Relaxed crystal structures

Bi3Te2Se2 (C2/m), relaxed in r2SCAN+rVV10:
{"group": "C2/m", "cell": {"a": 14.271, "b": 4.34, "c": 7.443, "beta": 94.35}, "sites": [["Bi", "2a", 0, 0, 0], ["Bi", "4i", 0.2582, 0, 0.7509], ["Te", "4i", 0.1172, 0, 0.3861], ["Se", "4i", 0.3719, 0, 0.0961]]}

Sb3Te2S2 (C2/m), relaxed in r2SCAN+rVV10:
{"group": "C2/m", "cell": {"a": 14.147, "b": 4.415, "c": 6.873, "beta": 106.41}, "sites": [["Sb", "2a", 0, 0, 0], ["Sb", "4i", 0.2545, 0, 0.7504], ["Te", "4i", 0.3935, 0, 0.1741], ["S", "4i", 0.1521, 0, 0.3395]]}

BiSb2Te4 (R-3m), relaxed in r2SCAN+rVV10:
{"group": "R-3m", "cell": {"a": 4.507, "c": 39.151}, "sites": [["Bi", "3a", 0, 0, 0], ["Sb", "6c", 0, 0, 0.4283], ["Te", "6c", 0, 0, 0.134], ["Te", "6c", 0, 0, 0.2875]]}

Bi3Te2S2 (C2/m), relaxed in r2SCAN+rVV10:
{"group": "C2/m", "cell": {"a": 15.392, "b": 4.372, "c": 6.932, "beta": 105.39}, "sites": [["Bi", "2a", 0, 0, 0], ["Bi", "4i", 0.2526, 0, 0.2455], ["Te", "4i", 0.3921, 0, 0.692], ["S", "4i", 0.1524, 0, 0.8497]]}

Sb3Te2Se2 (C2/m), relaxed in r2SCAN+rVV10:
{"group": "C2/m", "cell": {"a": 13.99, "b": 4.235, "c": 7.245, "beta": 95.04}, "sites": [["Sb", "2a", 0, 0, 0], ["Sb", "4i", 0.26, 0, 0.7555], ["Te", "4i", 0.1181, 0, 0.3861], ["Se", "4i", 0.3739, 0, 0.1003]]}

Bi3Te4 (R-3m), relaxed in r2SCAN+rVV10:
{"group": "R-3m", "cell": {"a": 4.591, "c": 39.666}, "sites": [["Bi", "3a", 0, 0, 0], ["Bi", "6c", 0, 0, 0.4276], ["Te", "6c", 0, 0, 0.1332], ["Te", "6c", 0, 0, 0.2895]]}

MoTe (P63/m), relaxed in r2SCAN+rVV10:
{"group": "P6_3/m", "cell": {"a": 9.098, "c": 4.55}, "sites": [["Mo", "6h", 0.0529, 0.1884, 0.25], ["Te", "6h", 0.3987, 0.2865, 0.25]]}

Nb3Te4 (P63/m), relaxed in LDA:
{"group": "P6_3/m", "cell": {"a": 10.585, "c": 3.571}, "sites": [["Nb", "6h", 0.4886, 0.1031, 0.25], ["Te", "2c", "1/3", "2/3", 0.25], ["Te", "6h", 0.338, 0.2706, 0.25]]}
